Relaxed surfaces of Ba9Ca3La4Fe8O30 (P1)

Miller indices refer to the conventional cell with roughly a = 7.1 Å, b = 11.8 Å, c = 11.8 Å, alpha = 120.0°, beta = 90.0°, gamma = 90.0°. A slab's termination, or an adsorbate's site, needn't be the most stable one. Unless it was free, the lattice is the bulk crystal's, which may come from another functional.

A (100) slab (18 Ba, 6 Ca, 16 Fe, 8 La and 60 O atoms, net moment 40.5 μB), relaxed in r2SCAN+U with the first 45 atoms held:
108
Lattice="11.6804 0 0 -5.8327 10.1337 0 0 0 29.4516" pbc="T T F"
Ba 5.837 0.068 12.401
Ba 0.044 3.507 12.523
O 2.655 0.202 12.726
O 9.151 0.272 12.65
O 4.195 2.905 12.743
Fe 5.91 6.936 12.728
O 1.555 7.392 12.66
O 7.528 2.898 12.78
O -1.516 7.484 12.767
Fe 3.081 1.733 13.703
Fe 8.651 1.709 13.723
O 5.877 5.212 13.729
Fe 0.05 7.078 13.721
O 4.408 7.749 13.714
Ba -2.977 5.3 13.774
Ba 3.069 5.346 13.807
O -4.361 7.726 13.789
Ba -5.826 10.124 13.801
O 0.034 5.408 14.548
O 1.653 2.557 14.554
O 10.071 2.56 14.572
O 4.389 1.006 14.899
O 7.373 0.952 14.909
La 5.882 3.051 14.88
O 0.093 8.57 14.908
La -2.491 8.801 14.885
Ca 2.596 8.794 14.971
Ba 5.873 6.947 15.945
Ca 0.041 3.513 15.988
Fe 5.917 0.091 16.209
O 4.293 4.176 16.232
O 7.458 4.195 16.25
O -2.648 6.835 16.18
O 2.757 6.864 16.215
O -4.262 9.627 16.199
O 4.353 9.59 16.246
Ba 8.806 1.777 17.15
Ba 2.972 1.746 17.175
O 5.891 1.821 17.2
Fe -3.052 5.33 17.19
Fe 3.115 5.303 17.163
Ba 0.028 6.927 17.162
O -1.408 9.413 17.189
Fe -5.779 10.045 17.197
O 1.504 9.427 17.258
O 4.338 1.009 8.037
La 5.875 2.749 7.998
La -2.317 8.891 8.009
O 7.307 0.968 8.086
O -0.019 8.535 8.081
Ca 2.292 8.91 8.213
O -2.989 6.81 8.841
O 4.477 4.286 9.107
O -4.298 9.561 9.072
Fe 5.858 0.066 9.212
Ca 0.059 3.526 9.234
O 2.667 6.933 9.248
Ba 5.943 7.003 9.168
O 4.263 9.487 9.242
O 7.459 3.983 9.296
Fe 8.592 5.317 9.948
Fe 3.173 5.318 9.97
Fe 5.857 10.037 10.019
O -1.539 9.328 10.227
Ba 3.042 1.66 10.31
Ba 8.666 1.687 10.256
O 5.772 1.812 10.271
Ba 0.029 7.035 10.296
O 1.444 9.434 10.349
O -1.434 4.561 10.431
O -0.023 1.731 10.455
O 1.669 4.293 10.457
O 4.396 6.025 11.331
O 7.408 6.053 11.306
La 5.88 3.978 11.431
O 5.932 8.611 11.36
La 3.346 8.348 11.47
Ca -3.286 8.362 11.556
O 0.166 1.723 17.52
O -1.569 4.304 17.546
O 1.491 4.519 17.519
O 5.963 8.601 18.429
O 4.301 6.023 18.463
O 7.385 5.999 18.456
La 5.845 3.916 18.58
Ca -3.176 8.315 18.622
La 3.38 8.42 18.551
Ba 5.785 0.071 19.318
O 3.052 0.227 19.602
O 9.562 0.484 19.568
O 3.831 3.088 19.605
Ba 0.059 3.501 19.606
O -1.405 7.091 19.6
O 7.212 2.306 19.697
Fe 5.984 6.915 19.783
O 1.411 7.99 19.787
Fe 8.743 1.812 20.535
Fe 2.99 1.764 20.556
O 5.972 5.181 20.627
Fe 0.133 6.962 20.567
O 4.484 7.719 20.632
O -4.276 7.775 20.67
Ba -5.639 9.872 20.925
Ba 3.38 5.435 21.016
Ba -3.155 5.488 20.998
O 9.682 3.149 21.2
O 0.749 5.444 21.221
O 1.431 2.029 21.332
